Relaxed point defects in SrTiO3 (Pm-3m)

Each is one defect in a periodic cell, named by the atoms that it adds and removes. Nearby atoms may have rearranged, and its site needn't be the most stable one. Unless it was free, the lattice is the bulk crystal's, which may come from another functional.

One interstitial Co atom (CoO36Sr12Ti12, charge +4, atomic moments summing to 2.9 μB), loosely relaxed in HSE06:
61
Lattice="3.907 7.814 3.907 3.907 3.907 -7.814 -3.907 7.814 -3.907" pbc="T T T"
Ti 1.947 9.657 -9.657
Ti 1.952 13.773 -9.673
Sr 3.861 7.775 -7.797
O 1.897 9.83 -7.842
Sr -0.042 11.742 -7.849
O 1.956 13.614 -7.843
Sr 3.875 15.644 -7.798
O 3.901 9.737 -5.955
Ti -1.981 9.867 -5.985
O 3.914 5.822 -5.892
Ti 1.936 5.854 -5.868
O 1.985 7.816 -5.89
O 5.766 11.719 -5.9
O 0.002 13.613 -5.873
Ti 1.937 13.668 -5.868
O 3.875 13.725 -5.862
Ti 5.807 13.663 -5.901
O 1.895 15.611 -5.899
O 3.883 17.58 -5.917
O -0.035 5.889 -5.842
O -0.006 9.758 -5.818
Ti 1.951 9.812 -5.847
O 1.983 11.727 -5.834
O -1.965 7.81 -5.663
Sr 0.013 3.934 -3.939
O 1.984 5.833 -3.901
O -1.953 6.06 -3.91
Co -1.964 7.809 -3.914
Sr 0.566 7.828 -3.899
Sr 3.944 7.828 -3.908
O -1.984 9.558 -3.919
O 5.746 9.734 -3.924
O 2.037 9.789 -3.904
Sr -0.002 11.693 -3.938
Sr 3.839 11.695 -3.92
Sr 7.213 11.695 -3.928
O 1.922 13.724 -3.892
O 5.8 13.692 -3.927
Sr 3.915 15.595 -3.887
O 1.979 17.509 -3.893
O -1.971 7.807 -2.167
Ti 1.92 13.565 -2.062
O -0.013 5.881 -1.951
O -0.012 9.726 -2.01
Ti 5.829 9.71 -1.982
O -1.951 11.689 -2.024
O 1.925 3.873 -1.911
Ti 1.973 5.861 -1.927
O 2.017 7.804 -1.929
Ti 1.973 9.76 -1.899
O 3.883 9.786 -1.873
O 1.921 11.742 -1.898
O 5.798 11.708 -1.937
O -0.016 13.705 -1.911
O 1.987 5.845 -0.013
Sr 0.013 7.807 -0.001
Sr 3.861 7.809 -0.014
O 1.889 9.772 -0.001
Ti 1.899 5.857 1.885
O 3.89 9.736 1.936
O 1.951 11.744 1.897

One interstitial Co atom (CoO36Sr12Ti12, charge +3, atomic moments summing to 1.9 μB), loosely relaxed in HSE06:
61
Lattice="3.907 7.814 3.907 3.907 3.907 -7.814 -3.907 7.814 -3.907" pbc="T T T"
Ti 1.947 9.682 -9.683
Ti 1.949 13.741 -9.7
Sr -0.04 11.735 -7.853
Sr 0.006 7.788 -7.79
Sr 3.864 7.766 -7.806
O 1.887 9.828 -7.842
O 1.967 13.62 -7.844
Sr 3.875 15.648 -7.806
O 3.899 9.735 -5.978
Ti -1.98 9.843 -5.959
O 3.903 5.83 -5.869
Ti 1.934 5.854 -5.867
O 1.98 7.817 -5.893
Ti 1.951 9.808 -5.863
O 5.771 11.72 -5.903
O 0.006 13.609 -5.89
Ti 1.938 13.666 -5.867
Ti 5.81 13.671 -5.902
O 1.886 15.613 -5.897
O 3.869 17.572 -5.916
O 0.007 9.767 -5.82
O 1.991 11.726 -5.838
O 3.871 13.729 -5.845
O -1.972 7.812 -5.712
Sr 0.011 3.942 -3.929
O 1.963 5.829 -3.902
O -1.938 6.009 -3.905
Co -1.969 7.808 -3.915
Sr 0.56 7.838 -3.897
Sr 3.938 7.816 -3.911
O -1.997 9.607 -3.923
O 5.729 9.734 -3.925
O 2.053 9.791 -3.904
Sr 0 11.689 -3.929
Sr 3.839 11.706 -3.917
Sr 7.228 11.684 -3.931
O 1.91 13.718 -3.891
O 5.821 13.694 -3.926
O 1.989 17.512 -3.894
O -1.963 7.805 -2.117
O 0.003 9.741 -2.018
Ti 5.829 9.712 -1.965
Ti 1.919 13.597 -2.035
O 3.882 13.695 -1.96
O 1.934 3.873 -1.914
O 0.002 5.859 -1.924
Ti 1.972 5.855 -1.926
O 2.013 7.803 -1.923
Ti 1.974 9.774 -1.903
O 3.885 9.789 -1.852
O 1.932 11.743 -1.905
O 5.804 11.71 -1.937
O -0.032 13.689 -1.903
O 2.008 5.839 -0.014
Sr 0.009 7.81 -0.014
Sr 3.867 7.809 0
O 1.87 9.777 0
O 1.947 3.874 1.892
Ti 1.898 5.845 1.888
O 3.874 9.757 1.912
O 1.942 11.744 1.901

One interstitial Co atom (CoO36Sr12Ti12, charge +2, atomic moments summing to 1 μB), relaxed in HSE06:
61
Lattice="3.907 7.814 3.907 3.907 3.907 -7.814 -3.907 7.814 -3.907" pbc="T T T"
Ti 1.943 9.703 -9.733
Ti 1.947 13.715 -9.74
Sr -0.028 11.73 -7.857
Sr -0.005 7.793 -7.785
Sr 3.871 7.759 -7.817
O 1.887 9.821 -7.848
O 1.973 13.629 -7.845
Sr 3.878 15.655 -7.813
O 3.9 9.727 -5.986
O 3.896 5.839 -5.864
Ti 1.935 5.854 -5.867
O 1.975 7.815 -5.893
Ti -1.976 9.821 -5.91
Ti 1.953 9.805 -5.891
O 5.761 11.721 -5.903
O 0.005 13.602 -5.893
Ti 1.937 13.668 -5.868
Ti 5.813 13.678 -5.903
O 1.879 15.615 -5.895
O 3.862 17.563 -5.915
O 0.015 9.776 -5.821
O 1.998 11.723 -5.84
O 3.872 13.736 -5.841
O -1.966 7.812 -5.747
Sr 0.004 3.95 -3.918
O 1.967 5.849 -3.905
O -1.939 5.913 -3.906
Co -1.969 7.809 -3.915
Sr 0.535 7.841 -3.897
Sr 3.954 7.81 -3.915
O -1.997 9.704 -3.923
O 2.063 9.772 -3.91
O 5.72 9.751 -3.919
Sr -0.004 11.682 -3.922
Sr 3.826 11.714 -3.913
Sr 7.248 11.682 -3.931
O 1.904 13.709 -3.89
O 5.817 13.675 -3.923
O 1.99 17.517 -3.887
O -1.97 7.805 -2.083
O -1.959 3.927 -1.969
O 1.929 3.876 -1.952
O 0.009 9.736 -2.018
O -1.954 11.692 -1.977
Ti 1.924 13.623 -1.995
O 3.889 13.686 -1.964
Ti 1.968 5.846 -1.926
O 0.009 5.865 -1.918
O 2.022 7.802 -1.924
Ti 5.827 9.717 -1.937
Ti 1.971 9.782 -1.915
O 1.925 11.739 -1.944
O 5.808 11.71 -1.935
O -0.038 13.695 -1.903
O 3.884 9.796 -1.843
O 2.012 5.824 -0.013
Sr -0.005 7.812 -0.032
Sr 3.879 7.805 0.017
O 1.865 9.793 -0.001
Ti 1.901 5.835 1.901
O 3.868 9.752 1.905

One interstitial Co atom (CoO36Sr12Ti12, charge +1), relaxed in HSE06:
61
Lattice="3.907 7.814 3.907 3.907 3.907 -7.814 -3.907 7.814 -3.907" pbc="T T T"
Ti 1.942 9.769 -9.762
Ti 1.951 13.694 -9.76
O 1.954 5.89 -7.827
Sr 0.009 7.824 -7.797
Sr 3.88 7.789 -7.828
O -1.868 9.764 -7.804
O 1.867 9.808 -7.84
Sr -0.02 11.749 -7.846
O 2.018 13.681 -7.841
Sr 3.884 15.667 -7.821
O 3.916 9.738 -6.015
O 3.88 17.576 -5.953
Ti 1.944 5.879 -5.866
O -1.938 7.832 -5.862
O 1.976 7.834 -5.885
Ti -1.96 9.807 -5.876
Ti 1.965 9.822 -5.9
Ti 5.818 9.756 -5.897
O 2.027 11.74 -5.865
O 5.771 11.744 -5.899
O 0.021 13.615 -5.929
Ti 1.947 13.691 -5.86
O 1.883 15.643 -5.874
O 3.908 5.876 -5.833
O 0.029 9.81 -5.782
O 3.888 13.764 -5.812
Sr 0.014 3.968 -3.904
O -1.885 5.881 -3.909
O 1.945 5.864 -3.907
Co -1.957 7.818 -3.923
Sr 3.957 7.818 -3.915
Sr 0.501 7.875 -3.887
O -2.023 9.757 -3.924
O 2.105 9.794 -3.914
O 5.712 9.773 -3.918
Sr 0.012 11.724 -3.909
Sr 7.307 11.707 -3.932
Sr 3.846 11.753 -3.909
O 1.89 13.695 -3.901
O 0.026 9.754 -2.05
O -1.932 3.945 -1.961
O 1.932 3.898 -1.952
O -1.966 7.824 -1.984
O -1.93 11.718 -1.976
O 1.934 11.753 -1.959
Ti 1.934 13.7 -1.964
O 3.907 13.695 -1.994
O 0.025 5.898 -1.888
Ti 1.973 5.866 -1.923
O 2.043 7.823 -1.93
Ti 1.978 9.828 -1.928
Ti 5.833 9.75 -1.923
O 5.833 11.735 -1.943
O -0.02 13.724 -1.871
O 3.901 9.828 -1.816
O 2.059 5.852 -0.011
Sr 0.006 7.839 -0.034
Sr 3.889 7.828 0.02
O 1.85 9.813 -0.004
Ti 1.922 9.808 1.913
O 3.884 9.761 1.875
